GaBSF4 (F-43m)

GaBSF4 was built from InBSeF4 (F-43m; itself a randomly generated crystal) by replacing Se by S, then replacing In by Ga.

Method
We optimised the atoms and lattice with plane-wave PBEsol in VASP, keeping the symmetry. For comparison we relaxed it with the machine-learned potential SevenNet-0.

Computing times, on virtual CPUs of a shared server
Method | k-points | One run
PBEsol (VASP) | 10×10×10 | 2.8 min on 1 CPU
SevenNet-0 | n/a | under 1 s on 1 CPU
One run is the wall time to compute the 7-atom cell from scratch, at fixed geometry with those k-points, plus any analysis of its bands, orbitals and charges, which differs between methods.

A machine-learned potential finds that this structure, once disturbed, distorts and gains at least 439 meV per atom. The density of states is a broadened average over interpolated bands, and can be 20% or more from the value at the Fermi level itself. The orbitals' densities at the program's own Fermi level add up to more than the PBEsol density of states. Two such values in three are over 10% too low, and some by half. The formation energy's elemental references include the S8 molecule.

Structure
The crystal is cubic (F-43m). Its primitive cell in POSCAR format:
GaBSF4
1.0
0 3.4879 3.4879
3.4879 0 3.4879
3.4879 3.4879 0
B F S Ga
1 4 1 1
Direct
0.25 0.25 0.25
0.5991 0.1336 0.1336
0.1336 0.1336 0.1336
0.1336 0.1336 0.5991
0.1336 0.5991 0.1336
0.5 0.5 0.5
0.75 0.75 0.75

Properties
Property | Method and value
Formation energy (eV/atom) | PBEsol gives −1.695, SevenNet-0 gives −1.724
Volume per atom (Å³) | PBEsol gives 12.12, SevenNet-0 gives 13.45
Density of states at E_F (states/eV per atom) | PBEsol gives 0.16

It has no band gap in PBEsol, and the states at the Fermi level are mainly S p and F p.

Stability
At 0 K, SevenNet-0 finds it unstable against strain.